Relaxed structures: P63/mmc C(0001) on P-3m1 Sb2Te(0001)

3 cells of C(0001) on 1 of Sb2Te(0001), with [01-10] along [11-20]; the film is strained by +1.5% and +1.5% in the plane and +0.3% along its normal. The learned potential PET-MAD placed the film on the substrate, for up to three pairs of terminations. DFT then relaxed up to 6 Å on each side of the interface, with the rest of the substrate held and the rest of the film rigid, and the same atoms of each slab alone.

The interface (C24Sb6Te3), relaxed in r2SCAN+rVV10:
33
Lattice="4.3157 0 0 -2.1579 3.7375 0 0 0 43.2" pbc="T T F"
Sb 0.004 0.003 7.05
Sb 0.005 2.499 8.565
Sb 2.154 1.243 10.867
Sb 0 0 12.381
Te 0 2.492 14.931
Sb 2.158 1.246 16.622
Te -2.144 3.727 18.577
Sb -0.019 2.497 20.539
Te 2.168 1.233 22.209
C 0.713 1.225 25.739
C 3.593 1.227 25.74
C 1.434 2.473 25.739
C 2.872 2.471 25.74
C -0.724 3.719 25.74
C 0.714 3.716 25.74
C 0.026 0.023 29.136
C 2.904 0.025 29.136
C 0.746 1.271 29.136
C 2.183 1.269 29.136
C -1.412 2.516 29.136
C 0.025 2.514 29.136
C 0.719 1.181 32.515
C 3.596 1.181 32.515
C 1.438 2.427 32.515
C 2.877 2.427 32.515
C -0.72 3.673 32.515
C 0.719 3.673 32.515
C 0.688 1.172 36.028
C 2.126 1.172 36.028
C -0.032 2.418 36.028
C 2.846 2.418 36.028
C 0.688 3.663 36.028
C 2.126 3.663 36.028

The strained slab of P63/mmc C(0001) alone (C24), relaxed in r2SCAN+rVV10:
24
Lattice="4.3157 0 0 -2.1579 3.7375 0 0 0 24" pbc="T T F"
C -0.706 1.223 6.786
C 0.731 1.22 6.786
C 1.452 2.469 6.786
C 2.889 2.466 6.786
C -0.706 3.715 6.786
C 0.731 3.711 6.786
C 0.033 0.01 10.265
C 2.912 0.013 10.266
C 0.754 1.259 10.266
C 2.191 1.256 10.265
C -1.404 2.505 10.266
C 0.033 2.502 10.265
C -0.668 1.241 13.747
C 0.77 1.241 13.747
C -1.387 2.487 13.747
C 1.49 2.487 13.747
C -0.668 3.733 13.747
C 0.77 3.733 13.747
C 0.739 1.232 17.259
C 2.178 1.232 17.26
C -1.419 2.478 17.259
C 0.02 2.478 17.26
C -2.138 3.723 17.26
C 0.739 3.723 17.259

The interface (C24Sb6Te3), relaxed in r2SCAN+rVV10:
33
Lattice="4.3157 0 0 -2.1579 3.7375 0 0 0 43.2" pbc="T T F"
Te 0 2.493 7.116
Sb 2.163 1.25 8.795
Te 0.001 0.002 10.758
Sb 0 2.492 12.677
Te 2.158 1.246 14.368
Sb 0 0 16.919
Sb 0.004 2.49 18.43
Sb 2.208 1.207 20.726
Sb -2.106 3.697 22.241
C 0.68 1.116 25.735
C 3.558 1.118 25.732
C 1.4 2.363 25.733
C 2.838 2.361 25.733
C -0.757 3.609 25.734
C 0.679 3.607 25.731
C 0.701 1.184 29.101
C 2.138 1.181 29.101
C -0.02 2.427 29.101
C 2.859 2.429 29.101
C 0.701 3.675 29.101
C 2.138 3.673 29.101
C 0.67 1.094 32.476
C 3.547 1.094 32.475
C 1.389 2.34 32.475
C 2.828 2.34 32.476
C -0.769 3.586 32.475
C 0.67 3.586 32.476
C 0.638 1.085 35.988
C 2.077 1.084 35.989
C -0.081 2.33 35.989
C 2.796 2.33 35.988
C 0.638 3.576 35.988
C 2.077 3.576 35.989
